Relaxed point defects in Ti3O3N2 (Cmcm)

Each is one defect in a periodic cell, named by the atoms that it adds and removes. Nearby atoms may have rearranged, and its site needn't be the most stable one. Unless it was free, the lattice is the bulk crystal's, which may come from another functional.

Ti in place of one O atom (N20O29Ti31, charge +2), loosely relaxed in r2SCAN:
80
Lattice="0 -9.7488 0 0 0 9.8323 -9.5342 -4.8744 0" pbc="T T T"
Ti -9.526 -9.634 0.247
Ti -3.796 -11.11 0.549
Ti -7.547 -11.294 0.62
Ti -1.989 -6.399 0.618
Ti -5.752 -6.235 0.552
Ti -0.006 -1.327 0.552
N -5.663 -11.591 0.803
N -7.66 -6.762 0.779
N -3.862 -6.74 0.786
N -0.002 -6.713 0.796
N -1.876 -1.885 0.789
O -7.764 -9.346 1.187
O -3.795 -9.299 1.183
O -0.002 -9.286 1.175
O -1.761 -4.459 1.174
O -5.72 -4.426 1.179
O -7.614 -12.201 2.482
Ti -7.545 -7.856 2.455
Ti -3.832 -7.814 2.503
Ti -0.007 -7.808 2.531
O -5.72 -7.28 2.477
O -1.926 -7.32 2.482
Ti -1.989 -2.974 2.462
Ti -5.704 -2.932 2.495
O -3.814 -2.424 2.494
O -9.53 -14.152 3.784
O -7.629 -9.32 3.779
O -3.813 -9.293 3.772
O -5.713 -4.419 3.771
O -1.905 -4.445 3.776
N -7.698 -6.758 4.1
N -1.834 -1.877 4.102
N -5.707 -11.597 4.179
N -3.832 -6.725 4.177
N -0.002 -6.724 4.17
Ti -7.608 -11.138 4.423
Ti -3.784 -11.135 4.39
Ti -1.928 -6.26 4.422
Ti -5.76 -6.249 4.385
Ti -0.001 -1.347 4.477
Ti -7.642 -8.339 5.434
Ti -1.893 -3.466 5.437
Ti -9.533 -13.194 5.476
Ti -3.831 -8.322 5.457
Ti -5.702 -3.449 5.461
N -7.625 -12.714 5.704
N -9.533 -7.85 5.724
N -5.736 -7.843 5.667
N -1.904 -7.839 5.703
N -3.795 -2.964 5.663
O -7.606 -10.158 6.127
O -3.797 -10.159 6.08
O -9.532 -5.267 6.134
O -5.747 -5.285 6.078
O -1.937 -5.282 6.126
O -9.53 -12.208 7.404
O -5.73 -12.152 7.376
Ti -7.631 -11.649 7.375
Ti -3.841 -11.629 7.367
O -7.601 -7.279 7.386
O -3.798 -7.267 7.371
Ti -9.526 -6.78 7.404
Ti -5.672 -6.768 7.355
Ti -1.889 -6.778 7.375
O -1.931 -2.398 7.38
O -3.803 -10.166 8.681
O -5.739 -5.292 8.678
O -0.009 -0.412 8.682
O -7.901 -10.151 8.766
O -1.64 -5.27 8.762
N -7.613 -12.729 9.108
N -5.68 -7.851 9.064
N -1.917 -7.844 9.101
N -3.85 -2.978 9.081
N 0.001 -3.013 9.075
Ti -7.564 -8.222 9.171
Ti -1.969 -3.344 9.17
Ti -3.832 -8.352 9.327
Ti -0.005 -8.341 9.302
Ti -5.704 -3.489 9.307

Ti in place of one O atom (N20O29Ti31, charge +4), loosely relaxed in r2SCAN:
80
Lattice="0 -9.7488 0 0 0 9.8323 -9.5342 -4.8744 0" pbc="T T T"
Ti -3.829 -11.108 0.515
Ti -5.697 -6.328 0.511
Ti -1.997 -6.22 0.528
Ti -7.585 -11.112 0.588
Ti -0.097 -1.7 0.674
N -5.714 -11.605 0.761
N -3.837 -6.742 0.778
N -0.062 -6.711 0.786
N -1.982 -1.914 0.805
N -7.642 -6.588 0.874
O -7.611 -9.277 1.125
O -3.827 -9.304 1.148
O -5.861 -4.448 1.141
O -1.949 -4.432 1.131
Ti -7.904 -4.54 1.157
O -7.646 -12.463 2.253
Ti -7.584 -7.881 2.516
Ti -3.837 -7.835 2.458
Ti -0.098 -7.771 2.494
O -5.72 -7.335 2.466
O -1.953 -7.321 2.483
Ti -2.005 -3.01 2.472
Ti -5.691 -2.915 2.486
O -0.033 -2.64 2.488
O -3.847 -2.437 2.495
O -9.293 -4.778 2.766
O -3.84 -9.318 3.748
O -5.731 -4.443 3.73
O -7.63 -9.365 3.764
O -1.952 -4.48 3.751
N -5.789 -11.621 4.135
N -7.642 -6.776 4.127
N -1.923 -1.856 4.122
N -9.515 -11.784 4.204
N -3.829 -6.754 4.171
Ti -0.024 -1.395 4.161
Ti -3.836 -11.127 4.358
Ti -5.716 -6.276 4.368
Ti -1.963 -6.303 4.398
Ti -7.634 -11.153 4.516
Ti -3.845 -8.364 5.449
Ti -7.594 -8.348 5.431
Ti -5.723 -3.503 5.43
Ti -1.978 -3.485 5.41
N -0.023 -2.999 5.607
Ti -0.013 -8.226 5.704
N -5.74 -7.873 5.655
N -1.936 -7.874 5.716
N -3.843 -2.987 5.65
N -7.61 -12.757 5.774
O -0.013 -0.384 5.895
O -7.613 -10.181 6.124
O -3.835 -10.183 6.062
O -5.747 -5.309 6.056
O -1.959 -5.291 6.061
Ti -0.019 -1.966 7.123
Ti -3.784 -11.646 7.341
O -7.665 -7.281 7.306
O -1.909 -2.406 7.314
O -5.697 -12.187 7.419
Ti -7.534 -11.666 7.436
O -3.889 -7.306 7.353
O -0.011 -7.21 7.376
Ti -5.771 -6.769 7.353
Ti -2.068 -6.741 7.359
O -1.954 -5.274 8.65
O -7.658 -10.184 8.692
O -3.833 -10.166 8.652
O -5.702 -5.296 8.665
N -1.992 -7.821 9.036
N -3.79 -2.976 9.044
N -0.007 -2.88 9.016
N -5.779 -7.852 9.064
N -7.613 -12.816 9.176
Ti -0.093 -8.011 9.207
Ti -5.649 -3.455 9.231
Ti -7.659 -8.358 9.261
Ti -3.856 -8.358 9.283
Ti -1.943 -3.467 9.259
O -9.498 -4.871 9.788

Ti in place of one O atom (N20O29Ti31, charge +6), loosely relaxed in r2SCAN:
80
Lattice="0 -9.7488 0 0 0 9.8323 -9.5342 -4.8744 0" pbc="T T T"
Ti -3.952 -11.248 0.467
Ti -7.578 -11.069 0.528
Ti -5.69 -6.234 0.513
Ti -1.964 -6.176 0.566
N -9.523 -11.59 0.732
N -5.758 -11.649 0.735
N -3.805 -6.762 0.735
Ti -9.413 -6.489 0.745
O -9.49 -14.308 0.793
N -7.565 -6.76 0.792
N -1.918 -1.591 0.818
Ti -1.904 -9.335 0.877
O -7.645 -9.293 1.134
O -3.795 -9.341 1.092
O -5.726 -4.445 1.124
O -1.887 -4.368 1.111
O -1.856 -7.871 2.167
O -7.597 -12.176 2.447
O -3.839 -2.443 2.424
Ti -9.411 -12.676 2.536
Ti -7.555 -7.866 2.484
Ti -3.9 -7.809 2.478
O -9.524 -7.372 2.47
O -5.71 -7.309 2.47
Ti -5.726 -2.992 2.451
Ti -1.988 -2.941 2.524
O -9.453 -14.219 3.72
O -7.56 -9.334 3.737
O -3.863 -9.325 3.714
O -5.708 -4.451 3.73
O -1.951 -4.443 3.746
N -5.736 -11.644 4.146
N -0.052 -6.756 4.069
N -3.73 -6.744 4.069
N -1.91 -1.876 4.136
N -7.609 -6.757 4.15
Ti -9.49 -6.311 4.343
Ti -7.597 -11.139 4.364
Ti -3.857 -11.148 4.354
Ti -5.704 -6.258 4.352
Ti -1.913 -6.228 4.497
Ti -9.512 -13.253 5.433
Ti -7.546 -8.373 5.429
Ti -3.797 -8.397 5.402
Ti -5.73 -3.491 5.429
Ti -1.974 -3.456 5.419
N -9.524 -7.926 5.614
N -5.662 -7.862 5.631
N -3.831 -3.001 5.631
N -7.659 -12.736 5.658
N -1.886 -7.875 5.7
O -3.777 -10.191 6.046
O -5.738 -5.316 6.047
O -7.586 -10.18 6.051
O -1.94 -5.315 6.128
O -0.002 -0.454 6.152
Ti -9.531 -6.911 7.164
O -5.697 -12.23 7.335
Ti -3.814 -11.675 7.324
Ti -7.552 -11.644 7.321
O -7.623 -7.344 7.305
Ti -5.749 -6.777 7.31
Ti -1.907 -6.841 7.333
O -1.911 -2.492 7.326
O -3.805 -7.355 7.413
O -0.002 -7.26 7.408
O -7.631 -10.159 8.649
O -3.966 -10.204 8.634
O -5.679 -5.317 8.632
O -1.905 -5.364 8.699
N -7.564 -12.749 9.024
N -5.786 -7.857 9.032
Ti -4.001 -8.353 9.108
N -3.768 -2.999 9.072
N -0.012 -2.793 9.071
Ti -9.406 -12.908 9.245
Ti -7.642 -8.344 9.247
N -1.9 -8.179 9.158
Ti -5.718 -3.524 9.236
Ti -1.9 -3.49 9.21

Ti in place of one O atom (N20O29Ti31, charge -2), loosely relaxed in r2SCAN:
80
Lattice="0 -9.7488 0 0 0 9.8323 -9.5342 -4.8744 0" pbc="T T T"
Ti -7.63 -11.155 0.51
Ti -3.86 -11.199 0.512
Ti -9.458 -6.349 0.48
Ti -5.722 -6.26 0.511
Ti -1.896 -6.242 0.498
N -9.503 -11.683 0.731
N -3.82 -6.719 0.733
N -5.757 -11.628 0.781
N -7.6 -6.708 0.805
N -1.892 -1.55 0.816
Ti -1.892 -9.274 1.033
O -7.634 -9.32 1.164
O -3.947 -9.316 1.151
O -5.685 -4.433 1.176
O -1.877 -4.433 1.271
O -1.911 -7.696 2.322
Ti -3.871 -7.772 2.441
Ti -1.902 -2.929 2.448
O -3.815 -2.43 2.449
Ti -9.479 -12.653 2.469
O -7.6 -12.209 2.487
Ti -7.636 -7.804 2.477
O -9.528 -7.322 2.454
O -5.754 -7.271 2.485
Ti -5.708 -2.934 2.466
O -9.52 -14.212 3.689
O -3.813 -9.312 3.738
O -7.622 -9.314 3.752
O -5.699 -4.431 3.761
O -1.91 -4.421 3.79
N -3.792 -6.729 4.149
N -0.041 -6.722 4.12
N -5.718 -11.607 4.167
N -7.63 -6.742 4.171
N -1.903 -1.839 4.183
Ti -7.613 -11.157 4.4
Ti -3.799 -11.137 4.411
Ti -9.529 -6.278 4.413
Ti -5.715 -6.271 4.392
Ti -1.918 -6.236 4.512
Ti -7.613 -8.343 5.436
Ti -3.789 -8.338 5.408
Ti -0.034 -8.332 5.391
Ti -5.706 -3.46 5.447
Ti -1.901 -3.453 5.44
N -7.631 -12.742 5.647
N -9.528 -7.876 5.686
N -5.716 -7.869 5.66
N -1.906 -7.919 5.688
N -3.8 -3.004 5.678
O -7.612 -10.183 6.075
O -3.829 -10.178 6.068
O -9.515 -5.297 6.076
O -5.742 -5.303 6.083
O -1.918 -5.319 6.124
O -5.707 -12.193 7.324
O -9.515 -12.207 7.379
Ti -7.572 -11.685 7.352
Ti -3.771 -11.674 7.387
O -7.622 -7.34 7.359
O -3.842 -7.328 7.384
Ti -9.518 -6.806 7.372
Ti -5.733 -6.804 7.367
O -1.89 -2.31 7.361
Ti -1.909 -6.852 7.527
O -3.917 -10.203 8.644
O -1.892 -5.297 8.63
O -7.65 -10.184 8.653
O -9.338 -5.314 8.692
O -5.716 -5.307 8.662
N -7.553 -12.747 9.044
Ti -9.45 -13.195 9.133
N -5.788 -7.853 9.092
N -3.802 -3.023 9.062
N -0.009 -3.003 9.097
Ti -3.875 -8.311 9.197
N -1.898 -8.159 9.224
Ti -7.614 -8.377 9.314
Ti -5.69 -3.478 9.327
Ti -1.905 -3.506 9.391

Ti in place of one O atom (N20O29Ti31, charge +3, atomic moments summing to 0.9 μB), loosely relaxed in r2SCAN:
80
Lattice="0 -9.7488 0 0 0 9.8323 -9.5342 -4.8744 0" pbc="T T T"
Ti -9.529 -9.629 0.266
Ti -7.515 -11.296 0.611
Ti -3.787 -11.108 0.558
Ti -2.026 -6.406 0.608
Ti -5.757 -6.228 0.562
Ti -0.003 -1.335 0.55
N -5.663 -11.6 0.798
N -7.652 -6.772 0.771
N -3.869 -6.738 0.785
N -0.003 -6.705 0.79
N -1.883 -1.892 0.785
O -7.803 -9.341 1.176
O -3.806 -9.299 1.179
O -0.002 -9.285 1.174
O -1.727 -4.459 1.166
O -5.719 -4.425 1.177
O -7.611 -12.194 2.471
Ti -7.551 -7.856 2.47
Ti -3.835 -7.818 2.508
Ti -0.008 -7.808 2.533
O -5.732 -7.291 2.478
O -1.93 -7.318 2.468
Ti -1.981 -2.972 2.475
Ti -5.702 -2.938 2.507
O -3.805 -2.432 2.492
O -9.531 -14.15 3.785
O -7.619 -9.322 3.776
O -3.812 -9.29 3.772
O -5.713 -4.417 3.773
O -1.914 -4.446 3.774
N -7.699 -6.753 4.092
N -1.835 -1.875 4.093
N -5.708 -11.596 4.179
N -3.834 -6.724 4.176
N -0.004 -6.724 4.169
Ti -7.612 -11.14 4.423
Ti -3.789 -11.129 4.391
Ti -1.93 -6.26 4.421
Ti -5.753 -6.245 4.389
Ti 0.001 -1.348 4.468
Ti -7.642 -8.342 5.433
Ti -1.888 -3.467 5.437
Ti -3.83 -8.316 5.459
Ti -0.001 -8.312 5.478
Ti -5.701 -3.443 5.464
N -7.625 -12.712 5.706
N -9.531 -7.847 5.728
N -5.741 -7.84 5.671
N -1.906 -7.836 5.704
N -3.788 -2.96 5.667
O -7.611 -10.157 6.127
O -3.803 -10.152 6.08
O -5.739 -5.28 6.08
O -1.933 -5.281 6.126
O 0 -0.398 6.126
Ti -5.669 -6.759 7.346
O -9.531 -12.21 7.406
O -5.725 -12.152 7.375
Ti -7.633 -11.649 7.372
Ti -3.844 -11.618 7.354
O -7.606 -7.281 7.404
O -3.8 -7.27 7.373
Ti -9.524 -6.781 7.391
Ti -1.885 -6.775 7.37
O -1.925 -2.403 7.399
O -3.797 -10.166 8.684
O -5.739 -5.294 8.682
O -0.004 -0.42 8.689
O -7.914 -10.154 8.777
O -1.628 -5.271 8.772
N -7.609 -12.726 9.11
N -5.682 -7.859 9.062
N -1.918 -7.843 9.107
N -3.846 -2.98 9.071
N 0.001 -3.015 9.079
Ti -7.53 -8.23 9.174
Ti -1.999 -3.351 9.176
Ti -3.827 -8.358 9.312
Ti -0.004 -8.338 9.306
Ti -5.705 -3.494 9.299

Ti in place of one O atom (N20O29Ti31, charge +5, atomic moments summing to 0.9 μB), loosely relaxed in r2SCAN:
80
Lattice="0 -9.7488 0 0 0 9.8323 -9.5342 -4.8744 0" pbc="T T T"
Ti -3.952 -11.237 0.477
Ti -7.582 -11.073 0.511
Ti -5.697 -6.243 0.505
Ti -1.958 -6.172 0.559
O -9.463 -14.332 0.726
N -9.527 -11.585 0.745
N -5.763 -11.647 0.74
N -3.8 -6.754 0.743
Ti -9.428 -6.487 0.749
N -7.563 -6.758 0.803
N -1.925 -1.611 0.822
Ti -1.906 -9.326 0.857
O -7.642 -9.295 1.131
O -3.839 -9.349 1.112
O -5.728 -4.443 1.124
O -1.883 -4.365 1.114
O -1.859 -7.879 2.161
O -7.601 -12.188 2.449
O -3.844 -2.452 2.428
Ti -9.417 -12.675 2.538
Ti -7.556 -7.868 2.477
Ti -3.898 -7.824 2.473
O -9.526 -7.378 2.479
O -5.708 -7.319 2.474
Ti -5.727 -2.994 2.451
Ti -1.989 -2.939 2.525
O -9.459 -14.22 3.717
O -7.569 -9.338 3.733
O -3.852 -9.328 3.726
O -5.706 -4.455 3.73
O -1.95 -4.447 3.751
N -5.734 -11.641 4.144
N -7.612 -6.755 4.147
N -0.054 -6.756 4.07
N -3.732 -6.749 4.074
N -1.911 -1.875 4.137
Ti -9.492 -6.31 4.342
Ti -7.592 -11.144 4.365
Ti -3.854 -11.147 4.363
Ti -5.704 -6.266 4.358
Ti -1.918 -6.237 4.523
Ti -9.515 -13.248 5.442
Ti -7.545 -8.376 5.426
Ti -3.795 -8.388 5.411
Ti -5.728 -3.494 5.429
Ti -1.974 -3.467 5.425
N -7.65 -12.743 5.648
N -9.526 -7.925 5.61
N -5.672 -7.868 5.619
N -3.829 -3.002 5.634
N -1.885 -7.88 5.708
O -7.583 -10.182 6.045
O -5.734 -5.318 6.045
O -3.788 -10.191 6.052
O -1.944 -5.312 6.135
O -9.531 -5.332 6.156
Ti -9.526 -6.917 7.169
O -5.693 -12.231 7.33
Ti -7.559 -11.652 7.324
Ti -3.816 -11.678 7.331
O -7.624 -7.356 7.3
Ti -5.733 -6.786 7.321
O -1.91 -2.491 7.328
O -9.513 -12.144 7.368
O -3.831 -7.348 7.376
Ti -1.908 -6.862 7.387
O -3.91 -10.203 8.639
O -7.637 -10.15 8.642
O -5.696 -5.314 8.629
O -1.909 -5.341 8.694
N -7.565 -12.727 9.019
N -5.775 -7.847 9.04
Ti -3.938 -8.344 9.131
N -1.903 -8.098 9.11
N -3.776 -2.997 9.072
N -0.01 -2.791 9.071
Ti -9.441 -12.907 9.242
Ti -7.624 -8.334 9.246
Ti -5.731 -3.516 9.244
Ti -1.903 -3.471 9.217

Ti in place of one O atom (N20O29Ti31, charge -1, atomic moments summing to 0.9 μB), loosely relaxed in r2SCAN:
80
Lattice="0 -9.7488 0 0 0 9.8323 -9.5342 -4.8744 0" pbc="T T T"
Ti -3.868 -11.205 0.515
Ti -7.629 -11.15 0.512
Ti -9.452 -6.359 0.482
Ti -5.72 -6.256 0.517
Ti -1.897 -6.24 0.543
N -9.502 -11.687 0.738
N -3.817 -6.726 0.741
N -5.759 -11.631 0.782
N -7.597 -6.708 0.806
N -1.893 -1.579 0.813
Ti -1.889 -9.291 1.008
O -3.95 -9.323 1.149
O -7.632 -9.317 1.161
O -5.684 -4.434 1.173
O -1.878 -4.397 1.229
O -1.911 -7.707 2.29
Ti -3.875 -7.787 2.439
O -3.812 -2.428 2.448
Ti -9.475 -12.663 2.47
O -7.6 -12.209 2.491
Ti -7.632 -7.806 2.474
O -9.53 -7.319 2.456
O -5.752 -7.274 2.488
Ti -5.711 -2.937 2.466
Ti -1.901 -2.913 2.485
O -9.524 -14.215 3.694
O -3.805 -9.315 3.741
O -7.625 -9.312 3.752
O -5.695 -4.431 3.761
O -1.904 -4.417 3.789
N -3.782 -6.732 4.143
N -0.052 -6.729 4.117
N -5.721 -11.606 4.166
N -7.628 -6.74 4.171
N -1.905 -1.851 4.174
Ti -7.619 -11.153 4.392
Ti -3.816 -11.136 4.412
Ti -9.514 -6.276 4.409
Ti -5.709 -6.271 4.386
Ti -1.919 -6.23 4.533
Ti -7.613 -8.343 5.437
Ti -3.799 -8.34 5.408
Ti -0.026 -8.335 5.396
Ti -5.708 -3.463 5.447
Ti -1.9 -3.448 5.449
N -7.635 -12.738 5.644
N -9.529 -7.871 5.686
N -5.714 -7.869 5.658
N -1.907 -7.898 5.708
N -3.802 -2.999 5.678
O -7.62 -10.181 6.071
O -3.827 -10.175 6.069
O -9.52 -5.295 6.077
O -5.737 -5.303 6.08
O -1.923 -5.309 6.142
O -5.709 -12.19 7.323
Ti -7.57 -11.678 7.348
O -9.516 -12.207 7.38
Ti -3.78 -11.671 7.385
O -7.621 -7.336 7.356
O -3.845 -7.328 7.384
Ti -9.512 -6.8 7.37
Ti -5.734 -6.8 7.364
O -1.891 -2.343 7.374
Ti -1.913 -6.876 7.514
O -3.894 -10.198 8.647
O -7.646 -10.18 8.653
O -9.353 -5.308 8.703
O -5.715 -5.306 8.663
O -1.892 -5.326 8.673
N -7.553 -12.743 9.041
Ti -9.443 -13.187 9.132
N -5.785 -7.851 9.091
N -3.803 -3.018 9.056
N -0.008 -3 9.092
Ti -3.882 -8.313 9.193
N -1.898 -8.135 9.212
Ti -7.609 -8.376 9.308
Ti -5.694 -3.48 9.32
Ti -1.906 -3.489 9.352

Ti in place of one N atom (N19O30Ti31, charge +1), loosely relaxed in r2SCAN:
80
Lattice="0 -9.7488 0 0 0 9.8323 -9.5342 -4.8744 0" pbc="T T T"
Ti -3.811 -11.159 0.499
Ti -5.742 -6.286 0.499
Ti -0.018 -1.377 0.472
Ti -7.588 -11.193 0.563
Ti -1.954 -6.321 0.553
N -5.724 -11.587 0.739
N -3.819 -6.722 0.736
N -7.647 -6.765 0.759
N -1.892 -1.896 0.761
O -9.484 -14.206 1.087
O -3.807 -9.325 1.136
O -5.691 -4.446 1.133
O -7.992 -9.371 1.233
O -1.525 -4.508 1.228
O -7.63 -12.283 2.33
Ti 0.001 -7.865 2.347
O -1.904 -7.385 2.335
Ti -3.79 -7.845 2.436
O -5.7 -7.336 2.436
Ti -5.749 -2.97 2.443
O -3.84 -2.481 2.443
Ti -7.582 -7.726 2.466
Ti -1.957 -2.852 2.467
O -0.003 -2.628 2.52
Ti -0.006 -4.926 2.719
O -7.817 -9.306 3.727
O -3.806 -9.324 3.743
O -0.007 -9.309 3.681
O -5.736 -4.454 3.746
O -1.727 -4.433 3.73
N -9.53 -11.456 3.992
N -5.739 -11.628 4.119
N -3.798 -6.754 4.12
N -7.615 -6.728 4.146
N -1.922 -1.85 4.147
Ti -7.604 -11.169 4.447
Ti -3.841 -11.151 4.385
Ti -9.527 -6.257 4.407
Ti -5.687 -6.279 4.394
Ti -1.93 -6.299 4.436
Ti -9.529 -13.16 5.277
Ti -3.785 -8.37 5.442
Ti -5.748 -3.493 5.434
Ti -7.6 -8.333 5.492
Ti -1.933 -3.453 5.485
N -7.631 -12.761 5.699
N -9.533 -7.874 5.651
N -5.707 -7.888 5.661
N -1.897 -7.886 5.696
N -3.822 -3.009 5.658
O -9.516 -5.299 6.046
O -7.603 -10.17 6.099
O -3.832 -10.201 6.073
O -5.686 -5.325 6.072
O -1.925 -5.297 6.092
Ti -9.529 -6.816 7.307
O -9.53 -12.169 7.4
O -5.724 -12.209 7.399
Ti -7.625 -11.683 7.392
Ti -3.833 -11.703 7.374
O -7.624 -7.361 7.354
O -3.807 -7.339 7.391
Ti -5.691 -6.821 7.378
Ti -1.891 -6.805 7.377
O -1.91 -2.504 7.356
O -3.776 -10.198 8.649
O -5.773 -5.32 8.647
O -0.081 -0.469 8.612
O -7.587 -10.185 8.71
O -1.951 -5.308 8.7
N -9.529 -7.883 9.019
N -7.665 -12.731 9.122
N -5.732 -7.888 9.078
N -1.872 -7.849 9.117
N -3.799 -3.019 9.083
Ti -0.003 -8.414 9.154
Ti -7.678 -8.374 9.281
Ti -3.81 -8.356 9.289
Ti -5.717 -3.485 9.295
Ti -1.86 -3.507 9.269

Ti in place of one N atom (N19O30Ti31, charge +3, atomic moments summing to 1.7 μB), loosely relaxed in r2SCAN:
80
Lattice="0 -9.7488 0 0 0 9.8323 -9.5342 -4.8744 0" pbc="T T T"
Ti -7.538 -11.183 0.546
Ti -3.796 -11.15 0.499
Ti -5.748 -6.275 0.497
Ti -2.006 -6.304 0.537
Ti -0.004 -1.394 0.507
N -5.707 -11.599 0.732
N -3.834 -6.73 0.729
N -7.643 -6.782 0.76
N -1.894 -1.907 0.759
O -9.527 -14.197 1.094
O -3.807 -9.319 1.132
O -5.71 -4.443 1.137
O -8.004 -9.377 1.224
O -1.53 -4.504 1.221
O -7.652 -12.23 2.329
O -1.885 -7.338 2.334
Ti -0.006 -7.9 2.395
Ti -3.779 -7.842 2.431
O -5.694 -7.34 2.441
Ti -5.762 -2.965 2.438
O -3.843 -2.462 2.441
Ti -7.559 -7.739 2.469
Ti -1.977 -2.861 2.464
O -0.002 -2.563 2.493
Ti -9.532 -9.786 2.67
O -9.528 -14.188 3.735
O -7.84 -9.312 3.73
O -3.799 -9.32 3.743
O -5.724 -4.446 3.745
O -1.686 -4.435 3.73
N -9.53 -11.483 4.008
N -5.743 -11.63 4.127
N -3.794 -6.755 4.126
N -7.613 -6.742 4.148
N -1.926 -1.869 4.148
Ti -7.591 -11.165 4.449
Ti -3.841 -11.144 4.383
Ti -5.694 -6.275 4.387
Ti -1.945 -6.291 4.436
Ti -0.001 -1.41 4.384
Ti -9.533 -13.231 5.378
Ti -3.803 -8.381 5.438
Ti -5.728 -3.507 5.434
Ti -7.615 -8.331 5.502
Ti -1.921 -3.456 5.495
N -7.644 -12.732 5.673
N -9.533 -7.86 5.655
N -5.706 -7.883 5.655
N -1.886 -7.857 5.665
N -3.825 -3.008 5.656
O -7.58 -10.168 6.089
O -3.827 -10.2 6.072
O -9.533 -5.293 6.056
O -5.71 -5.325 6.072
O -1.958 -5.296 6.081
Ti -9.527 -6.821 7.325
O -9.533 -12.2 7.383
O -5.733 -12.225 7.387
Ti -7.62 -11.67 7.399
Ti -3.835 -11.702 7.372
O -7.621 -7.377 7.357
O -3.796 -7.356 7.382
Ti -5.686 -6.823 7.371
Ti -1.892 -6.793 7.39
O -1.91 -2.509 7.36
O -3.761 -10.198 8.645
O -5.778 -5.321 8.646
O -0.024 -0.481 8.624
O -7.578 -10.181 8.693
O -1.96 -5.303 8.683
N -9.532 -7.872 9.031
N -7.674 -12.71 9.126
N -5.729 -7.889 9.076
N -1.86 -7.828 9.126
N -3.805 -3.017 9.082
Ti -0.001 -8.442 9.16
Ti -7.669 -8.375 9.271
Ti -3.827 -8.371 9.274
Ti -5.707 -3.497 9.284
Ti -1.867 -3.5 9.267

Ti in place of one N atom (N19O30Ti31, charge +5), loosely relaxed in r2SCAN:
80
Lattice="0 -9.7488 0 0 0 9.8323 -9.5342 -4.8744 0" pbc="T T T"
Ti -3.787 -11.139 0.506
Ti -9.531 -6.295 0.528
Ti -5.749 -6.263 0.501
Ti -2.033 -6.305 0.542
Ti -7.507 -11.183 0.553
N -5.705 -11.588 0.737
N -3.835 -6.718 0.732
N -7.64 -6.783 0.762
N -1.893 -1.905 0.764
O 0.001 -9.244 1.043
O -3.824 -9.312 1.128
O -5.709 -4.438 1.134
O -8.04 -9.384 1.238
O -1.504 -4.512 1.24
O -7.657 -12.25 2.317
O -1.884 -7.367 2.324
Ti -0.014 -7.986 2.432
Ti -3.784 -7.851 2.435
O -5.696 -7.336 2.445
Ti -5.764 -2.972 2.441
O -3.843 -2.451 2.444
Ti -7.546 -7.747 2.467
Ti -1.993 -2.867 2.461
O -0.002 -2.519 2.488
Ti -9.532 -9.85 2.641
O -7.915 -9.322 3.7
O -3.808 -9.319 3.748
O -1.608 -4.445 3.701
O -9.523 -14.169 3.773
O -5.712 -4.445 3.751
N -0.001 -6.546 3.898
N -5.751 -11.621 4.126
N -3.793 -6.747 4.123
N -7.614 -6.758 4.152
N -1.926 -1.882 4.152
Ti -3.843 -11.146 4.38
Ti -5.698 -6.272 4.386
Ti -0.004 -1.441 4.373
Ti -7.574 -11.179 4.467
Ti -1.969 -6.304 4.46
Ti -3.813 -8.386 5.438
Ti -5.719 -3.51 5.436
Ti 0 -8.416 5.491
Ti -7.612 -8.321 5.504
Ti -1.923 -3.446 5.499
N -7.665 -12.715 5.657
N -9.531 -7.854 5.655
N -5.697 -7.883 5.66
N -1.866 -7.839 5.651
N -3.831 -3.01 5.656
O -7.557 -10.159 6.073
O -3.811 -10.198 6.072
O -5.734 -5.321 6.073
O -1.975 -5.287 6.071
O -0.009 -0.435 6.083
Ti -9.527 -6.846 7.336
O -9.532 -12.218 7.361
O -5.747 -12.226 7.392
Ti -3.839 -11.696 7.368
Ti -7.603 -11.641 7.407
O -7.623 -7.396 7.359
O -3.781 -7.354 7.39
Ti -5.682 -6.82 7.366
Ti -1.905 -6.766 7.403
O -1.911 -2.527 7.361
O -3.737 -10.195 8.643
O -5.789 -5.316 8.647
O 0 -0.488 8.616
O -7.547 -10.165 8.698
O -1.985 -5.288 8.691
Ti -9.531 -13.35 9.076
N -7.7 -12.684 9.142
N -9.532 -7.85 9.055
N -5.72 -7.886 9.077
N -1.829 -7.808 9.145
N -3.811 -3.011 9.086
Ti -7.657 -8.359 9.259
Ti -3.834 -8.38 9.266
Ti -5.698 -3.502 9.278
Ti -1.875 -3.483 9.258
